Relaxed surfaces of Sr4As2Te (I-42d)

Miller indices refer to the conventional cell with roughly a = 9.4 Å, c = 9.4 Å. A slab's termination, or an adsorbate's site, needn't be the most stable one. Unless it was free, the lattice is the bulk crystal's, which may come from another functional.

A (100) slab (12 As, 24 Sr and 6 Te atoms), relaxed in r2SCAN+rVV10 with the first 17 atoms held:
42
Lattice="9.527 0 0 0 9.6083 0 0 0 29.8125" pbc="T T F"
As 8.336 2.402 11.942
Sr 5.393 1.678 12.504
Sr 1.752 3.126 12.504
Te 2.382 0 13.199
Te 4.763 4.804 13.199
Sr 1.752 6.482 13.893
Sr 5.393 7.93 13.893
As 8.336 7.206 14.456
Sr 8.897 0.694 14.877
Sr 7.775 4.11 14.877
As 5.954 1.257 15.601
As 1.191 3.547 15.601
Sr 3.012 0.694 16.325
Sr 4.134 4.11 16.325
As 3.573 7.206 16.746
Sr 0.63 6.482 17.308
Sr 6.515 7.93 17.308
Te 0.089 0.374 8.2
Te 7.057 4.43 8.201
Sr 8.337 7.206 8.389
Sr 6.503 1.455 9.126
Sr 0.643 3.35 9.124
Sr 4.23 5.335 9.946
Sr 2.916 9.078 9.946
As 3.572 2.402 9.982
As 1.125 6.237 10.568
As 6.022 8.176 10.567
Sr 7.729 5.417 11.513
Sr 8.943 8.996 11.513
Te 7.13 4.754 17.976
Te 9.523 9.55 17.991
Sr 0.505 3.003 18.547
Sr 6.378 1.709 19.142
As 3.446 2.594 19.348
Sr 4.123 5.719 19.527
Sr 3.053 9.064 19.867
As 5.984 8.112 20.399
As 1.232 6.463 20.612
Sr 7.87 5.456 21.015
Sr 8.752 9.109 21.127
As 8.638 2.516 21.335
Sr 1.795 3.65 21.829

A (100) slab (12 As, 24 Sr and 6 Te atoms), relaxed in r2SCAN+rVV10:
42
Lattice="9.527 0 0 0 9.6083 0 0 0 29.8125" pbc="T T F"
Te 7.024 4.509 7.543
Sr 6.194 1.567 8.464
Sr 0.51 3.647 8.465
As 3.287 2.312 9.169
Sr 4.189 5.251 9.23
Sr 3.017 8.913 9.537
As 1.248 6.249 10.026
As 5.926 8.365 10.088
Sr 7.692 5.542 10.608
Sr 8.855 8.873 10.873
As 8.317 2.378 11.121
Sr 1.724 3.069 11.817
Sr 5.352 1.692 11.883
Te 4.749 4.814 12.48
Te 2.356 9.59 12.599
Sr 1.74 6.463 13.177
Sr 5.377 7.918 13.192
As 8.324 7.225 13.712
Sr 7.771 4.168 14.144
Sr 8.888 0.715 14.164
As 5.954 1.285 14.906
As 1.191 3.571 14.906
Sr 3.021 0.715 15.648
Sr 4.137 4.168 15.668
As 3.584 7.225 16.1
Sr 0.642 6.463 16.635
Sr 6.532 7.918 16.621
Te 0.026 9.59 17.213
Te 7.16 4.814 17.332
Sr 6.556 1.692 17.929
Sr 0.657 3.069 17.995
As 3.592 2.378 18.691
Sr 3.053 8.873 18.94
Sr 4.217 5.542 19.205
As 5.983 8.365 19.725
As 1.134 6.249 19.786
Sr 8.891 8.913 20.276
As 8.622 2.312 20.643
Sr 7.72 5.251 20.582
Sr 5.715 1.567 21.349
Sr 1.872 3.647 21.347
Te 4.884 4.509 22.269

A (100) slab (12 As, 24 Sr and 6 Te atoms), relaxed in r2SCAN+rVV10 with the first 17 atoms held:
42
Lattice="9.527 0 0 0 9.6083 0 0 0 29.3913" pbc="T T F"
Sr 3.012 0.694 12.083
Sr 4.134 4.11 12.083
As 3.573 7.206 12.504
Sr 0.63 6.482 13.067
Sr 6.515 7.93 13.067
Te 0 0 13.761
Te 7.145 4.804 13.761
Sr 6.515 1.678 14.456
Sr 0.63 3.126 14.456
As 3.573 2.402 15.018
Sr 4.134 5.499 15.439
Sr 3.012 8.914 15.439
As 1.191 6.061 16.163
As 5.954 8.351 16.163
Sr 7.775 5.499 16.887
Sr 8.897 8.914 16.887
As 8.336 2.402 17.308
As 8.336 2.402 8.053
Sr 5.489 1.908 8.437
Sr 1.656 2.896 8.437
Te 4.376 4.89 8.743
Te 2.769 9.522 8.743
Sr 1.705 6.598 9.75
Sr 5.44 7.814 9.75
Sr 8.865 0.593 10.481
Sr 7.807 4.211 10.481
As 8.336 7.206 10.543
As 5.95 1.266 11.433
As 1.195 3.538 11.433
Sr 5.373 1.791 17.826
Sr 1.773 3.013 17.826
Te 4.7 4.95 18.634
Te 2.445 9.462 18.634
Sr 1.614 6.397 19.191
Sr 5.531 8.016 19.191
As 8.336 7.206 19.686
Sr 8.743 0.652 20.301
Sr 7.929 4.152 20.301
As 5.849 1.648 20.988
As 1.296 3.157 20.988
Sr 3.076 0.708 21.58
Sr 4.069 4.097 21.58

A (211) slab (12 As, 24 Sr and 6 Te atoms), relaxed in r2SCAN+rVV10 with the first 16 atoms held:
42
Lattice="8.2976 0 0 -0.0938 13.5305 0 0 0 27.0581" pbc="T T F"
Sr 1.769 5.059 11.524
Sr 5.724 6.855 11.617
Sr 3.171 12.624 12.195
Sr 7.32 12.645 12.231
Te 1.414 1.744 12.644
As 5.537 10.162 12.622
Sr 3.103 8.472 13.471
Sr 7.138 3.503 13.612
As 4.128 5.171 13.646
Te 0 6.823 13.624
As 5.542 0.906 14.068
As 1.388 11.054 14.159
Sr 3.184 2.693 15.217
Sr 7.251 9.479 15.205
Sr 4.504 11.844 15.441
Sr 0.255 0.109 15.534
Sr 3.146 0.484 7.96
Sr 0.566 5.883 8.428
Te 6.644 8.218 8.38
Sr 4.625 5.608 8.479
As 2.551 3.398 8.701
Sr 0.121 1.732 9.625
Sr 4.307 10.163 9.643
Te 5.576 13.413 9.63
As 1.458 12.205 9.706
As 2.736 7.54 10.141
As 6.934 4.334 10.334
Sr 0.349 9.517 10.713
Sr 4.518 2.606 11.19
Sr 5.848 6.052 15.952
Sr 1.832 6.009 16.458
Te 3.951 8.648 16.664
As 0.046 3.347 16.796
Sr 5.865 1.416 17.402
Sr 1.343 10.467 17.473
As 6.904 11.929 17.453
Te 2.814 13.415 17.759
As 4.302 4.185 17.954
As 7.977 7.692 17.97
Sr 2.049 2.611 18.903
Sr 5.936 9.61 18.904
Sr 6.979 5.057 19.015

A (112) slab (12 As, 24 Sr and 6 Te atoms), relaxed in r2SCAN+rVV10 with the first 14 atoms held:
42
Lattice="8.2976 0 0 0 13.5883 0 0 0 26.6334" pbc="T T F"
Sr 3.875 10.887 11.6
Sr 8.024 12.893 11.6
Sr 2.392 5.116 11.931
Sr 6.541 5.075 11.931
As 0.114 2.587 12.558
As 4.263 7.604 12.558
Sr 2.473 0.696 13.527
Sr 6.622 9.496 13.527
As 1.441 11.001 13.488
As 5.589 12.778 13.488
Te 4.243 3.397 13.998
Te 0.094 6.794 13.998
Sr 6.816 1.678 15.033
Sr 2.667 8.514 15.033
Sr 6.274 3.629 7.896
Sr 2.125 6.562 7.896
Sr 0.912 11.754 8.235
Sr 5.061 12.025 8.235
As 7.154 0.696 8.573
As 3.005 9.495 8.573
As 3.914 4.486 9.378
As 8.062 5.705 9.378
Sr 1.128 2.672 9.618
Sr 5.277 7.52 9.618
Te 7.008 10.211 10.018
Te 2.859 13.568 10.018
Sr 5.424 1.633 11.235
Sr 1.275 8.558 11.235
Sr 1.159 4.043 15.445
Sr 5.308 6.148 15.445
Sr 7.966 11.813 16.228
Sr 3.817 11.967 16.228
As 1.612 0.988 16.405
As 5.761 9.203 16.405
As 6.947 4.303 17.234
As 2.798 5.889 17.234
Sr 4.135 2.99 17.478
Sr 8.283 7.201 17.478
Te 5.81 0.149 18.015
Te 1.661 10.042 18.015
Sr 8.237 2.025 18.626
Sr 4.089 8.166 18.626

A (321) slab (16 As, 32 Sr and 8 Te atoms), relaxed in r2SCAN+rVV10 with the first 27 atoms held:
56
Lattice="8.2976 0 0 -2.9223 20.6514 0 0 0 27.12" pbc="T T F"
As 2.714 5.943 11.544
Sr 4.31 8.579 11.589
Sr 4.517 0.86 11.721
As 1.3 10.211 11.94
As 2.708 15.305 11.88
Sr 0.342 17.804 11.928
Sr 4.491 17.817 11.968
Te 5.469 11.837 12.231
Sr 1.769 3.137 12.401
Sr 0.274 13.485 12.393
Sr 5.724 4.882 12.833
Te -1.508 20.321 12.872
Sr 0.355 7.48 13.012
As -1.441 15.89 13.559
As 2.62 19.228 14.111
Sr 7.138 1.213 14.155
Sr 4.423 14.145 14.287
As 5.537 7.938 14.446
As 4.128 2.844 14.506
Sr 3.171 10.437 14.495
Sr -0.978 10.451 14.534
Te 0 4.47 14.797
Sr 3.103 6.118 14.959
Sr 1.676 16.421 14.967
Te 1.32 12.954 15.439
Sr 5.63 18.167 15.399
Sr 3.184 0.113 15.578
Sr 0.175 20.048 8.109
Sr 1.27 16.03 9.033
As 0.027 13.319 9.215
As 2.532 2.139 9.337
As -1.409 17.818 9.391
Sr 4.592 4.374 9.52
Sr 0.576 4.699 9.56
Te 2.728 19.126 9.563
Sr 0.087 0.328 9.946
Te 6.682 7.14 9.868
Sr -0.764 10.506 9.89
Sr 2.736 12.412 10.382
Sr 5.969 14.999 10.379
As 6.914 2.789 11.015
As 1.369 8.489 15.908
Sr 7.283 6.866 16.646
As 5.26 11.762 16.605
Sr -1.398 14.576 16.689
As 4.107 16.082 16.908
As 0.035 0.588 16.958
Sr 5.995 2.823 17.216
Sr 2.195 3.036 17.204
Sr 4.047 8.868 17.37
Te -0.055 17.542 17.499
Sr 2.912 19.19 17.581
Sr 3.22 13.476 17.894
Te 4.502 5.678 18.079
As 4.072 0.947 18.438
Sr -1.188 20.048 19.089
